Relaxed crystal structures

V3Si2O8 (C2), relaxed in r2SCAN+U:
{"group": "C2", "cell": {"a": 8.171, "b": 7.975, "c": 8.059, "beta": 92.17}, "sites": [["V", "4c", 0.1216, 0.002, 0.8694], ["V", "4c", 0.1303, 0.7544, 0.1281], ["V", "4c", 0.1284, 0.4812, 0.383], ["Si", "2a", 0, 0.3706, 0], ["Si", "2b", 0, 0.8617, 0.5], ["Si", "4c", 0.256, 0.1271, 0.2552], ["O", "4c", 0.1207, 0.2548, 0.894], ["O", "4c", 0.1191, 0.4957, 0.1202], ["O", "4c", 0.1396, 0.2466, 0.3565], ["O", "4c", 0.125, 0.5056, 0.6314], ["O", "4c", 0.1352, 0.0074, 0.132], ["O", "4c", 0.1275, 0.7392, 0.8721], ["O", "4c", 0.1077, 0.7422, 0.3765], ["O", "4c", 0.1233, 0.9777, 0.6188]]}

V3O5 (C2/c), relaxed in r2SCAN+U:
{"group": "C2/c", "cell": {"a": 7.803, "b": 7.847, "c": 7.372, "beta": 120.73}, "sites": [["V", "4a", 0, 0, 0], ["V", "4c", 0.25, 0.25, 0], ["V", "4e", 0, 0.3783, 0.25], ["O", "4e", 0, 0.8677, 0.25], ["O", "8f", 0.0791, 0.2284, 0.1206], ["O", "8f", 0.2084, 0.4983, 0.4214]]}

V3SiO6 (I41/amd), relaxed in r2SCAN+U:
{"group": "I4_1/amd", "origin": 2, "cell": {"a": 5.807, "c": 24.911}, "sites": [["V", "8c", 0, 0, 0], ["V", "16h", 0, 0.5059, 0.666], ["Si", "8e", 0, 0.25, 0.5428], ["O", "16h", 0, 0.0199, 0.5806], ["O", "16h", 0, 0.0341, 0.0754], ["O", "16h", 0, 0.0186, 0.2466]]}

V12Si5O24 (C2), relaxed in r2SCAN+U:
{"group": "C2", "cell": {"a": 8.206, "b": 8.212, "c": 13.067, "beta": 108}, "sites": [["V", "4c", 0.0044, 0, 0.7506], ["V", "4c", 0.0842, 0.7385, 0.417], ["V", "4c", 0.0845, 0.2408, 0.9136], ["V", "4c", 0.1638, 0.491, 0.5828], ["V", "4c", 0.1645, 0.4917, 0.0831], ["V", "4c", 0.249, 0.2462, 0.7507], ["Si", "2a", 0, 0.8674, 0], ["Si", "4c", 0.1684, 0.6202, 0.8347], ["Si", "4c", 0.171, 0.3677, 0.3363], ["O", "4c", 0.0165, 0.2526, 0.2563], ["O", "4c", 0.0166, 0.7386, 0.76], ["O", "4c", 0.0768, 0.9838, 0.9228], ["O", "4c", 0.0894, 0.9749, 0.3956], ["O", "4c", 0.0919, 0.4822, 0.4116], ["O", "4c", 0.092, 0.5004, 0.911], ["O", "4c", 0.153, 0.7509, 0.0745], ["O", "4c", 0.1762, 0.2332, 0.086], ["O", "4c", 0.1769, 0.752, 0.5884], ["O", "4c", 0.1872, 0.2569, 0.5935], ["O", "4c", 0.2415, 0.4833, 0.2548], ["O", "4c", 0.2468, 0.5062, 0.7583]]}
